Relaxed surfaces of MgV2O5 (Cmcm)

Miller indices refer to the conventional cell with roughly a = 3.7 Å, b = 10.2 Å, c = 11.2 Å. A slab's termination, or an adsorbate's site, needn't be the most stable one. Unless it was free, the lattice is the bulk crystal's, which may come from another functional.

A (023) slab (12 Mg, 60 O and 24 V atoms), relaxed in r2SCAN+U:
96
Lattice="7.3453 0 0 1.8513 18.6005 0 0 0 22.255" pbc="T T F"
O 5.522 14.014 7.131
O 1.834 13.838 7.161
O 3.687 18.11 7.266
O 7.361 18.13 7.265
O 3.77 5.547 7.486
O 7.264 5.554 7.471
O 1.839 3.254 7.596
V 1.852 4.955 7.59
O 5.498 3.329 7.773
V 5.536 5.005 7.784
V 1.948 17.715 7.797
V 5.62 17.703 7.797
O 1.844 11.19 7.933
O 3.672 8.515 8.003
O 7.36 8.525 8.008
O 5.518 11.18 7.977
Mg 1.846 1.443 8.201
Mg 5.514 1.433 8.226
Mg 3.728 10.558 8.382
Mg 7.308 10.563 8.388
V 1.844 12.889 8.423
V 5.518 13.025 8.378
O 3.671 0.809 8.674
O 7.345 0.814 8.675
V 3.664 7.072 8.746
V 7.356 7.085 8.754
O 1.831 6.442 8.922
O 3.632 12.732 8.991
O 7.405 12.737 9
O 1.838 16.631 8.994
O 5.53 16.645 9.015
O 5.511 6.447 9.057
O 1.851 14.011 10.14
O 5.525 14.017 10.189
O 3.658 10.094 10.327
O 7.367 10.096 10.335
O 1.842 1.615 10.353
O 5.518 1.597 10.366
V 7.36 0.949 10.618
V 3.676 0.957 10.613
O 3.649 7.213 10.712
O 7.364 7.219 10.716
V 3.682 13.598 10.713
V 7.369 13.603 10.722
O 1.823 4.532 10.92
O 5.52 4.518 10.91
Mg 1.852 16.039 10.99
Mg 5.524 16.012 10.997
Mg 1.833 6.588 11.266
Mg 5.505 6.611 11.251
O 1.869 18.1 11.336
O 5.514 18.109 11.333
V 3.663 9.019 11.537
V 7.346 9.024 11.545
O 3.667 15.407 11.536
O 7.381 15.415 11.539
V 1.829 3.082 11.637
V 5.511 3.075 11.64
O 3.669 2.433 11.889
O 7.345 2.418 11.899
O 3.652 12.528 11.926
O 7.383 12.531 11.935
O 1.833 8.616 12.115
O 5.505 8.602 12.072
O 5.506 5.977 13.228
O 5.519 16.185 13.194
O 1.855 6.002 13.262
O 3.626 9.876 13.265
O 7.393 9.883 13.27
O 1.856 16.182 13.329
V 3.677 15.54 13.499
V 7.365 15.554 13.507
O 1.842 3.219 13.579
O 5.516 3.224 13.579
V 1.839 9.73 13.837
V 5.511 9.574 13.886
Mg 3.725 12.054 13.871
Mg 7.297 12.06 13.879
Mg 3.674 2.598 14.029
Mg 7.341 2.591 14.053
O 3.679 14.099 14.244
O 7.351 14.11 14.249
O 1.839 11.429 14.324
O 5.51 11.418 14.294
O 3.685 0.702 14.476
V 1.747 4.917 14.459
V 5.421 4.932 14.456
V 5.496 17.626 14.468
O 7.344 0.777 14.649
V 1.835 17.676 14.655
O 3.768 17.075 14.781
O 7.264 17.081 14.763
O 3.678 4.504 14.989
O 7.351 4.524 14.988
O 5.514 8.548 15.107
O 1.85 8.781 15.099

A (023) slab with H added as an adsorbate (1 H, 12 Mg, 60 O and 24 V atoms, net moment 1 μB), relaxed in r2SCAN+U with the first 32 atoms held:
97
Lattice="7.3453 0 0 1.8513 18.6005 0 0 0 22.255" pbc="T T F"
O 1.843 13.861 5.917
O 5.524 14.101 5.922
O 3.682 18.096 6.026
O 7.358 18.113 6.028
O 3.772 5.548 6.225
O 7.268 5.552 6.206
V 1.858 4.95 6.338
O 1.842 3.249 6.355
O 5.498 3.323 6.523
V 5.542 5 6.521
V 1.945 17.705 6.56
V 5.617 17.687 6.562
O 3.682 8.523 6.743
O 7.351 8.535 6.749
O 1.841 11.21 6.683
O 5.515 11.223 6.711
Mg 1.844 1.435 6.954
Mg 5.51 1.427 6.979
Mg 3.729 10.573 7.121
Mg 7.301 10.581 7.129
V 5.515 13.063 7.133
V 1.842 12.908 7.177
O 3.669 0.8 7.429
O 7.342 0.808 7.43
V 3.671 7.075 7.48
V 7.358 7.09 7.488
O 1.835 6.448 7.657
O 3.632 12.754 7.744
O 5.517 6.444 7.792
O 7.399 12.757 7.752
O 1.837 16.627 7.763
O 5.525 16.642 7.791
O 1.85 14.016 8.904
O 5.518 14.027 8.949
O 1.84 1.607 9.107
O 5.515 1.588 9.118
O 3.625 10.091 9.096
O 7.418 10.11 9.053
V 3.673 0.948 9.367
V 7.357 0.94 9.372
O 7.364 7.216 9.445
O 3.666 7.216 9.453
V 3.679 13.594 9.478
V 7.362 13.617 9.475
O 1.823 4.525 9.654
O 5.521 4.513 9.655
Mg 1.85 16.036 9.759
Mg 5.516 16.013 9.771
Mg 1.841 6.595 9.992
Mg 5.516 6.603 9.981
O 1.87 18.096 10.102
O 5.508 18.108 10.099
V 3.657 9.012 10.308
V 7.38 9.034 10.261
O 3.662 15.397 10.312
O 7.377 15.422 10.307
V 1.825 3.08 10.382
V 5.507 3.068 10.383
O 3.666 2.43 10.637
O 7.342 2.415 10.646
O 3.669 12.505 10.676
O 7.367 12.539 10.677
O 5.528 8.634 10.807
O 1.833 8.579 10.852
O 7.349 9.942 11.949
O 1.859 5.98 11.983
O 5.496 5.991 11.973
O 5.512 16.184 11.964
O 3.686 9.759 12.104
O 1.853 16.166 12.107
O 1.839 3.211 12.329
O 5.513 3.212 12.323
V 3.676 15.524 12.273
V 7.358 15.546 12.275
V 5.563 9.636 12.544
Mg 3.641 12.011 12.621
Mg 7.383 12.041 12.61
V 1.791 9.59 12.658
Mg 3.668 2.582 12.771
Mg 7.339 2.577 12.798
O 5.505 11.388 12.966
O 3.696 14.076 13.002
O 7.329 14.097 13.007
O 1.842 11.414 13.073
O 3.683 0.693 13.237
V 1.738 4.918 13.195
V 5.408 4.919 13.184
V 5.485 17.616 13.242
O 7.339 0.766 13.406
V 1.827 17.664 13.424
O 7.259 17.07 13.535
O 3.764 17.062 13.564
O 3.679 4.506 13.731
O 7.342 4.527 13.722
O 5.943 8.506 13.848
O 1.501 8.578 13.89
H 6.899 8.462 14.075

A (023) slab with H added as an adsorbate (1 H, 12 Mg, 60 O and 24 V atoms, net moment 1 μB), relaxed in r2SCAN+U with the first 32 atoms held:
97
Lattice="7.3453 0 0 1.8513 18.6005 0 0 0 22.255" pbc="T T F"
O 1.843 13.861 5.917
O 5.524 14.101 5.922
O 3.682 18.096 6.026
O 7.358 18.113 6.028
O 3.772 5.548 6.225
O 7.268 5.552 6.206
V 1.858 4.95 6.338
O 1.842 3.249 6.355
O 5.498 3.323 6.523
V 5.542 5 6.521
V 1.945 17.705 6.56
V 5.617 17.687 6.562
O 3.682 8.523 6.743
O 7.351 8.535 6.749
O 1.841 11.21 6.683
O 5.515 11.223 6.711
Mg 1.844 1.435 6.954
Mg 5.51 1.427 6.979
Mg 3.729 10.573 7.121
Mg 7.301 10.581 7.129
V 5.515 13.063 7.133
V 1.842 12.908 7.177
O 3.669 0.8 7.429
O 7.342 0.808 7.43
V 3.671 7.075 7.48
V 7.358 7.09 7.488
O 1.835 6.448 7.657
O 3.632 12.754 7.744
O 5.517 6.444 7.792
O 7.399 12.757 7.752
O 1.837 16.627 7.763
O 5.525 16.642 7.791
O 1.848 14.033 8.886
O 5.522 14.01 8.966
O 1.841 1.597 9.111
O 5.516 1.591 9.116
O 3.628 10.097 9.07
O 7.401 10.104 9.077
V 3.677 0.946 9.37
V 7.355 0.944 9.373
O 3.663 7.217 9.442
O 7.361 7.225 9.443
V 3.668 13.609 9.467
V 7.377 13.614 9.476
O 1.825 4.51 9.633
O 5.516 4.516 9.655
Mg 5.521 16.016 9.773
Mg 1.848 16.053 9.76
Mg 1.84 6.58 9.967
Mg 5.512 6.618 9.984
O 1.861 18.1 10.106
O 5.521 18.105 10.106
V 3.66 9.03 10.289
V 7.358 9.034 10.293
O 3.661 15.406 10.305
O 7.38 15.414 10.307
V 1.827 3.076 10.381
V 5.507 3.074 10.385
O 3.668 2.426 10.637
O 7.342 2.417 10.644
O 3.594 12.53 10.674
O 7.451 12.535 10.683
O 5.51 8.622 10.807
O 1.838 8.538 10.852
O 1.856 5.954 11.951
O 5.513 5.984 11.965
O 3.633 9.933 12.003
O 7.412 9.934 12.008
O 5.516 16.161 11.965
O 1.854 16.165 12.099
O 1.841 3.208 12.327
O 5.513 3.221 12.324
V 3.673 15.518 12.268
V 7.365 15.533 12.276
V 1.85 9.454 12.624
V 5.523 9.588 12.617
Mg 3.753 12.003 12.581
Mg 7.29 12.012 12.589
Mg 3.673 2.595 12.774
Mg 7.34 2.592 12.801
O 3.672 14.067 12.997
O 7.364 14.08 13.005
O 5.522 11.43 13.08
O 3.687 0.69 13.225
V 1.755 4.925 13.19
V 5.427 4.935 13.19
V 5.489 17.615 13.227
O 1.85 11.452 13.321
O 7.337 0.77 13.398
V 1.829 17.67 13.411
O 3.765 17.06 13.549
O 7.261 17.063 13.527
O 3.681 4.509 13.728
O 7.35 4.525 13.725
O 1.842 8.413 13.821
O 5.514 8.557 13.835
H 1.853 11.479 14.284

A (023) slab (12 Mg, 60 O and 24 V atoms), relaxed in r2SCAN+U with the first 32 atoms held:
96
Lattice="7.3453 0 0 1.8513 18.6005 0 0 0 22.255" pbc="T T F"
O 1.843 13.861 5.917
O 5.524 14.101 5.922
O 3.682 18.096 6.026
O 7.358 18.113 6.028
O 3.772 5.548 6.225
O 7.268 5.552 6.206
V 1.858 4.95 6.338
O 1.842 3.249 6.355
O 5.498 3.323 6.523
V 5.542 5 6.521
V 1.945 17.705 6.56
V 5.617 17.687 6.562
O 3.682 8.523 6.743
O 7.351 8.535 6.749
O 1.841 11.21 6.683
O 5.515 11.223 6.711
Mg 1.844 1.435 6.954
Mg 5.51 1.427 6.979
Mg 3.729 10.573 7.121
Mg 7.301 10.581 7.129
V 5.515 13.063 7.133
V 1.842 12.908 7.177
O 3.669 0.8 7.429
O 7.342 0.808 7.43
V 3.671 7.075 7.48
V 7.358 7.09 7.488
O 1.835 6.448 7.657
O 3.632 12.754 7.744
O 5.517 6.444 7.792
O 7.399 12.757 7.752
O 1.837 16.627 7.763
O 5.525 16.642 7.791
O 1.848 14.016 8.902
O 5.522 14.019 8.956
O 1.84 1.606 9.108
O 5.516 1.593 9.117
O 3.645 10.098 9.065
O 7.38 10.102 9.074
V 7.356 0.944 9.372
V 3.675 0.95 9.368
O 3.655 7.212 9.447
O 7.37 7.221 9.449
V 3.677 13.6 9.476
V 7.367 13.606 9.484
O 1.824 4.525 9.655
O 5.517 4.516 9.655
Mg 1.848 16.04 9.758
Mg 5.521 16.013 9.771
Mg 1.84 6.584 9.997
Mg 5.512 6.611 9.986
O 1.864 18.099 10.1
O 5.516 18.108 10.1
V 3.667 9.019 10.272
V 7.356 9.024 10.281
O 3.663 15.404 10.307
O 7.379 15.413 10.309
V 1.826 3.08 10.383
V 5.507 3.074 10.387
O 3.667 2.431 10.638
O 7.342 2.418 10.646
O 3.651 12.522 10.682
O 7.39 12.527 10.691
O 5.511 8.605 10.801
O 1.84 8.609 10.853
O 1.852 5.997 11.993
O 5.509 5.981 11.965
O 3.634 9.869 12.004
O 7.401 9.87 12.013
O 5.516 16.182 11.964
O 1.853 16.176 12.099
O 1.84 3.216 12.325
O 5.514 3.223 12.326
V 3.675 15.535 12.268
V 7.362 15.55 12.276
V 5.517 9.562 12.623
V 1.845 9.717 12.579
Mg 3.731 12.043 12.626
Mg 7.304 12.053 12.635
Mg 3.672 2.597 12.776
Mg 7.338 2.588 12.801
O 5.518 11.403 13.044
O 3.683 14.09 13.006
O 7.349 14.103 13.013
O 1.846 11.415 13.072
O 3.685 0.701 13.231
V 1.743 4.919 13.196
V 5.417 4.936 13.193
V 5.489 17.625 13.235
O 7.34 0.775 13.403
V 1.829 17.674 13.418
O 7.261 17.077 13.53
O 3.765 17.073 13.552
O 3.676 4.51 13.727
O 7.351 4.528 13.728
O 5.508 8.524 13.835
O 1.846 8.764 13.838
